Relaxed surfaces of Ga2IrO6 (P312)

Miller indices refer to the conventional cell with roughly a = 5.0 Å, c = 4.3 Å. A slab's termination, or an adsorbate's site, needn't be the most stable one. Unless it was free, the lattice is the bulk crystal's, which may come from another functional.

A (0001) slab (12 Ga, 6 Ir and 36 O atoms, net moment 0.1 μB), relaxed in r2SCAN:
54
Lattice="4.9775 0 0 0 8.5875 0 0 0 27.1251" pbc="T T F"
O 1.585 2.736 8.11
O 4.035 1.559 8.186
O 4.278 4.308 8.15
O 1.628 5.867 8.162
O 4.075 7.037 8.229
O 1.835 8.58 8.181
Ga 2.485 4.273 8.644
Ir 2.498 1.351 9.141
Ir 4.973 5.808 9.199
Ga 0.016 2.835 9.306
Ga 2.476 7.171 9.413
O 3.238 2.959 10.179
O 0.972 4.322 10.167
O 3.294 5.62 10.243
O 3.319 0.029 10.328
O 0.862 1.413 10.27
O 0.801 7.17 10.325
Ga 0.007 0.046 11.39
Ga 2.503 4.258 11.537
O 1.7 0.013 12.525
O 4.12 1.463 12.498
O 1.663 2.807 12.521
O 4.216 4.302 12.509
O 1.64 5.736 12.519
O 4.158 7.112 12.514
Ir 2.501 1.409 13.563
Ga 0.012 2.846 13.563
Ir 0.012 5.735 13.563
Ga 2.501 7.145 13.563
O 3.302 0.013 14.6
O 0.882 1.463 14.627
O 3.339 2.807 14.604
O 0.786 4.302 14.617
O 3.362 5.736 14.606
O 0.844 7.112 14.611
Ga 2.499 4.258 15.588
Ga 0.018 0.046 15.736
O 1.683 0.029 16.797
O 4.202 7.17 16.8
O 4.14 1.413 16.856
O 1.764 2.959 16.946
O 1.708 5.62 16.882
O 4.03 4.322 16.958
Ga 2.526 7.171 17.712
Ga 0.009 2.835 17.819
Ir 0.029 5.808 17.926
Ir 2.505 1.351 17.984
Ga 2.517 4.273 18.481
O 0.967 1.559 18.939
O 0.927 7.037 18.896
O 3.167 8.58 18.944
O 3.418 2.736 19.016
O 0.724 4.308 18.975
O 3.374 5.867 18.963

A (0001) slab (12 Ga, 6 Ir and 36 O atoms), relaxed in r2SCAN with the first 18 atoms held:
54
Lattice="4.9775 0 0 0 8.5875 0 0 0 26.0391" pbc="T T F"
O 1.709 0.018 11.435
O 4.126 1.452 11.428
O 1.673 2.826 11.436
O 4.198 4.312 11.435
O 1.637 5.745 11.428
O 4.162 7.119 11.436
Ir 2.501 1.431 12.477
Ga 0.012 2.855 12.477
Ir 0.012 5.725 12.477
Ga 2.501 7.149 12.477
O 3.293 0.018 13.518
O 0.877 1.452 13.525
O 3.329 2.826 13.518
O 0.805 4.312 13.518
O 3.365 5.745 13.525
O 0.841 7.119 13.518
Ga 0.016 0.004 14.611
Ga 2.505 4.298 14.611
O 1.552 2.639 7.131
O 4.366 4.27 7.131
O 4.042 6.933 7.131
O 1.878 8.564 7.13
O 4.062 1.572 7.166
O 1.574 5.866 7.166
Ir 2.507 1.422 8.034
Ir 0.018 5.716 8.035
Ga 4.976 2.862 8.386
Ga 2.488 7.156 8.386
O 3.303 0.068 9.233
O 0.879 1.388 9.22
O 3.258 2.863 9.21
O 0.814 4.362 9.233
O 3.368 5.681 9.22
O 0.77 7.156 9.21
Ga 0.008 0.003 10.294
Ga 2.497 4.297 10.294
O 4.235 1.328 15.903
O 1.728 2.969 15.895
O 4.044 4.289 15.901
O 1.747 5.622 15.903
O 4.217 7.263 15.895
O 1.555 8.583 15.901
Ga 0.019 2.864 16.821
Ga 2.508 7.158 16.821
Ir 2.506 1.435 16.874
Ir 0.017 5.729 16.874
Ga 0.018 0.01 17.543
Ga 2.506 4.304 17.543
O 0.906 1.557 17.987
O 3.409 2.762 17.978
O 0.72 4.291 17.982
O 3.395 5.851 17.987
O 0.921 7.055 17.978
O 3.209 8.584 17.982

A (10-12) slab (24 Ga, 12 Ir and 72 O atoms, net moment 2.5 μB), relaxed in r2SCAN with the first 44 atoms held:
108
Lattice="9.6061 0 0 0.026 9.9257 0 0 0 27.0019" pbc="T T F"
Ga 9.346 0.011 11.275
Ga 9.359 4.973 11.275
O 2.801 3.361 11.626
O 7.62 4.119 11.576
O 2.814 8.324 11.626
O 7.633 9.082 11.576
Ga 5.824 0.021 11.91
Ga 5.837 4.984 11.91
O 4.026 0.848 12.23
O 8.847 1.669 12.188
O 4.039 5.81 12.23
O 8.86 6.632 12.188
Ir 2.309 0.02 12.549
Ir 2.322 4.983 12.549
O 5.369 3.299 12.901
O 0.585 4.19 12.859
O 5.382 8.262 12.901
O 0.598 9.153 12.859
Ga 3.604 2.497 13.188
Ga 3.617 7.459 13.188
O 6.652 0.884 13.539
O 1.866 1.643 13.489
O 6.665 5.847 13.539
O 1.879 6.605 13.489
Ga 0.082 2.507 13.824
Ga 0.095 7.47 13.824
O 7.891 3.333 14.143
O 3.106 4.155 14.101
O 7.904 8.296 14.143
O 3.119 9.118 14.101
Ir 6.173 2.506 14.462
Ir 6.186 7.469 14.462
O 9.221 0.822 14.814
O 4.437 1.713 14.772
O 9.234 5.785 14.814
O 4.45 6.676 14.772
Ga 7.456 0.02 15.102
Ga 7.469 4.983 15.102
O 5.73 4.129 15.403
O 5.743 9.091 15.403
O 0.911 3.37 15.453
O 0.924 8.333 15.453
Ga 3.934 0.031 15.737
Ga 3.947 4.993 15.737
O 3.307 5.644 6.837
O 3.212 0.605 6.933
O 4.724 8.448 7.714
O 4.687 3.507 7.771
O 5.663 5.933 8.246
O 5.524 0.951 8.329
Ir 3.902 5.059 8.318
Ir 3.963 0.044 8.393
O 7.229 3.189 9.019
O 2.519 4.236 9.093
O 7.32 8.052 9.073
O 2.57 9.131 9.114
Ga 6.871 4.997 9.344
O 3.477 1.766 9.431
Ga 5.289 2.504 9.44
O 3.509 6.698 9.372
Ga 5.326 7.564 9.368
O 8.646 0.941 9.713
O 8.561 5.776 9.674
Ga 1.95 2.537 10.181
O 0.21 3.315 10.242
O 5.148 4.279 10.165
Ga 1.968 7.519 10.181
O 5.039 9.18 10.24
O 0.23 8.306 10.252
Ir 8.062 2.427 10.593
Ir 8.075 7.475 10.584
O 6.314 6.506 10.768
O 6.293 1.697 10.919
O 1.495 0.799 10.984
O 1.502 5.778 10.979
O 6.94 1.638 16.023
O 6.949 6.596 16.03
O 2.174 0.864 16.13
O 2.232 5.805 16.29
Ir 0.437 0.018 16.398
Ir 0.427 4.992 16.386
O 8.236 4.316 16.737
O 8.257 9.279 16.734
O 3.438 3.469 16.983
O 3.609 8.263 16.989
Ga 1.719 2.475 17.072
Ga 1.839 7.507 17.132
Ga 7.895 2.594 17.28
Ga 7.942 7.549 17.258
O 4.837 0.698 17.358
O 9.534 1.676 17.435
O 4.793 5.668 17.391
O 9.571 6.619 17.445
O 1.049 9.068 17.911
O 1.107 4.098 18.038
O 6.435 8.147 18.244
O 6.384 3.143 18.281
Ir 4.381 2.253 18.437
Ga 2.787 4.797 18.391
Ir 4.525 7.304 18.483
O 2.671 1.75 18.692
Ga 5.666 4.714 18.82
O 2.72 6.625 18.773
Ga 5.668 9.73 18.803
O 4.059 3.949 19.49
O 4.332 8.685 19.662
O 5.377 1.328 19.768
O 5.547 6.269 19.752

A (2-1-12) slab (28 Ga, 14 Ir and 84 O atoms), relaxed in r2SCAN:
126
Lattice="8.5875 0 0 0 13.1015 0 0 0 26.7085" pbc="T T F"
O 2.05 2.421 6.847
O 2.05 8.972 6.847
O 4.649 1.845 7.366
O 4.649 8.396 7.366
O 2.94 0.213 8.318
Ir 2.915 2.046 8.267
O 2.94 6.763 8.318
Ir 2.915 8.597 8.267
O 2.836 4.102 8.607
O 5.752 4.479 8.582
O 2.836 10.652 8.607
O 5.752 11.029 8.582
Ga 5.629 2.551 8.689
Ga 5.629 9.102 8.689
O 8.568 4.611 8.794
Ga 4.125 5.398 8.802
O 8.568 11.162 8.794
Ga 4.125 11.949 8.801
O 1.339 2.199 9.534
O 1.339 8.749 9.534
O 7.202 2.42 9.608
O 7.202 8.971 9.608
O 4.165 2.29 9.845
O 4.165 8.841 9.845
Ga 1.482 4.11 9.957
Ir 7.218 4.407 10.007
Ga 1.482 10.661 9.957
Ir 7.218 10.958 10.007
Ga 8.572 1.065 10.271
O 7.105 6.336 10.298
Ga 8.573 7.616 10.271
O 7.105 12.887 10.298
O 1.435 6.157 10.405
O 1.435 12.707 10.405
O 4.257 6.221 10.486
O 4.257 12.771 10.486
O 5.754 4.229 11.313
O 8.563 4.217 11.339
O 5.754 10.78 11.313
O 8.563 10.768 11.339
O 2.783 4.213 11.421
O 2.783 10.763 11.421
Ga 4.23 2.87 11.725
Ga 4.23 9.42 11.725
Ir 2.782 6.123 11.755
Ga 5.7 6.122 11.756
Ir 2.782 12.674 11.755
Ga 5.7 12.672 11.756
O 2.767 1.496 11.996
O 5.719 1.545 12.016
O 2.767 8.047 11.996
O 5.719 8.095 12.016
O 8.536 1.638 12.066
O 8.536 8.188 12.066
O 1.391 6.097 13.074
O 4.223 6.076 13.063
O 7.099 6.124 13.079
O 1.391 12.647 13.074
O 4.223 12.626 13.063
O 7.099 12.675 13.079
Ga 1.399 1.501 13.354
Ir 7.084 1.501 13.354
Ga 8.531 4.777 13.354
Ga 1.399 8.052 13.354
Ir 7.084 8.052 13.354
Ga 8.531 11.327 13.354
O 7.099 3.429 13.629
O 1.391 3.457 13.634
O 4.223 3.477 13.645
O 1.391 10.007 13.634
O 4.223 10.028 13.645
O 7.099 9.98 13.629
O 8.536 1.365 14.642
O 8.536 7.916 14.642
O 2.767 1.506 14.713
O 5.719 1.458 14.693
O 5.719 8.009 14.693
O 2.767 8.057 14.713
Ga 4.23 0.133 14.983
Ir 2.782 3.43 14.953
Ga 5.7 3.432 14.952
Ga 4.23 6.683 14.983
Ir 2.782 9.981 14.953
Ga 5.7 9.982 14.952
O 2.783 5.341 15.287
O 2.783 11.891 15.287
O 5.754 5.324 15.395
O 8.563 5.336 15.37
O 5.754 11.875 15.395
O 8.563 11.887 15.37
O 4.257 3.333 16.222
O 4.257 9.883 16.222
O 1.435 3.397 16.303
O 1.435 9.947 16.303
Ga 8.572 1.937 16.437
O 7.105 3.217 16.411
Ga 8.573 8.488 16.437
O 7.105 9.768 16.411
Ir 7.218 5.146 16.702
Ir 7.218 11.697 16.702
Ga 1.482 5.443 16.751
Ga 1.482 11.994 16.751
O 4.165 0.713 16.863
O 4.165 7.263 16.863
O 7.202 0.582 17.1
O 7.202 7.133 17.1
O 1.339 0.804 17.174
O 1.339 7.355 17.174
Ga 4.125 4.155 17.907
O 8.568 4.942 17.914
Ga 4.125 10.706 17.907
O 8.568 11.493 17.914
Ga 5.629 0.452 18.02
Ga 5.629 7.002 18.02
O 5.752 5.075 18.127
O 2.836 5.452 18.101
O 5.752 11.625 18.127
O 2.836 12.002 18.101
Ir 2.915 0.956 18.442
O 2.94 2.79 18.391
Ir 2.915 7.507 18.442
O 2.94 9.341 18.391
O 4.649 1.157 19.342
O 4.649 7.708 19.342
O 2.05 0.581 19.862
O 2.05 7.132 19.861

A (11-22) slab (28 Ga, 14 Ir and 84 O atoms), relaxed in r2SCAN:
126
Lattice="8.5875 0 0 0 13.1265 0 0 0 24.5832" pbc="T T F"
O 2.295 2.202 6.252
O 2.296 8.764 6.25
O 4.251 6.194 6.804
O 4.251 12.757 6.804
O 1.674 6.29 7.136
O 1.674 12.854 7.136
O 6.862 0.093 7.236
Ir 3.034 0.976 7.171
O 4.562 2.641 7.206
O 6.862 6.656 7.236
Ir 3.034 7.539 7.17
O 4.562 9.205 7.206
O 7.685 2.696 7.599
O 7.685 9.259 7.599
Ga 6.132 1.841 7.676
Ga 4.223 4.435 7.72
Ga 6.132 8.404 7.677
Ga 4.223 10.998 7.72
O 2.697 4.548 8.781
O 5.724 4.661 8.794
O 8.488 4.806 8.756
O 2.697 11.111 8.781
O 5.724 11.224 8.794
O 8.488 11.369 8.756
O 2.858 0.852 9.03
Ga 1.352 6.066 8.993
Ir 7.085 6.069 8.979
O 2.858 7.415 9.029
Ga 1.352 12.629 8.993
Ir 7.085 12.633 8.979
Ga 8.454 2.807 9.235
Ga 8.454 9.37 9.235
O 5.665 0.841 9.281
O 8.514 0.766 9.32
O 8.514 7.33 9.32
O 5.665 7.404 9.281
O 1.382 2.818 10.403
O 4.201 2.906 10.373
O 1.382 9.382 10.403
O 4.201 9.469 10.373
O 6.989 2.83 10.455
O 6.989 9.394 10.455
Ga 4.277 0.95 10.654
Ir 2.766 4.17 10.7
Ga 5.643 4.239 10.713
Ga 4.277 7.514 10.654
Ir 2.765 10.733 10.7
Ga 5.643 10.803 10.713
O 1.396 5.484 10.894
O 4.164 5.498 10.888
O 7.065 5.507 10.884
O 1.396 12.047 10.894
O 4.164 12.061 10.888
O 7.065 12.071 10.884
O 2.758 0.952 12.03
O 5.663 0.965 12.04
O 8.472 1.002 12.036
O 2.758 7.515 12.03
O 5.663 7.529 12.04
O 8.472 7.565 12.036
Ga 1.334 2.283 12.292
Ir 7.05 2.283 12.292
Ga 8.432 5.564 12.292
Ga 1.334 8.846 12.292
Ir 7.05 8.846 12.292
Ga 8.432 12.128 12.292
O 5.663 3.6 12.543
O 8.472 3.564 12.547
O 8.472 10.127 12.547
O 5.663 10.163 12.543
O 2.758 3.614 12.553
O 2.758 10.177 12.553
O 1.396 5.645 13.689
O 4.164 5.631 13.695
O 7.065 5.621 13.699
O 1.396 12.208 13.69
O 4.164 12.194 13.695
O 7.065 12.185 13.699
Ga 5.643 0.326 13.87
Ir 2.766 0.395 13.883
Ga 4.277 3.615 13.929
Ga 5.643 6.889 13.87
Ir 2.765 6.959 13.883
Ga 4.277 10.178 13.929
O 6.989 1.735 14.128
O 6.989 8.298 14.128
O 1.382 1.747 14.18
O 4.201 1.66 14.21
O 4.201 8.223 14.21
O 1.382 8.31 14.18
Ga 8.454 1.758 15.348
O 5.665 3.725 15.302
O 8.514 3.799 15.263
Ga 8.454 8.322 15.348
O 5.665 10.288 15.302
O 8.514 10.362 15.263
O 2.858 3.714 15.553
Ga 1.352 5.063 15.59
Ir 7.085 5.059 15.604
O 2.858 10.277 15.554
Ga 1.352 11.626 15.59
Ir 7.085 11.623 15.604
O 2.697 0.018 15.802
O 8.488 6.323 15.827
O 5.724 6.467 15.789
O 2.697 6.581 15.802
O 8.488 12.886 15.827
O 5.724 13.031 15.789
Ga 4.223 0.131 16.863
Ga 6.132 2.725 16.907
Ga 4.223 6.694 16.863
Ga 6.132 9.288 16.907
O 7.685 1.869 16.985
O 7.685 8.433 16.985
O 6.862 4.473 17.347
O 6.862 11.036 17.347
O 4.562 1.924 17.377
Ir 3.034 3.589 17.413
O 1.674 4.838 17.447
O 4.562 8.487 17.377
Ir 3.034 10.153 17.413
O 1.674 11.402 17.447
O 4.251 4.935 17.78
O 4.251 11.498 17.78
O 2.295 2.364 18.332
O 2.296 8.928 18.333
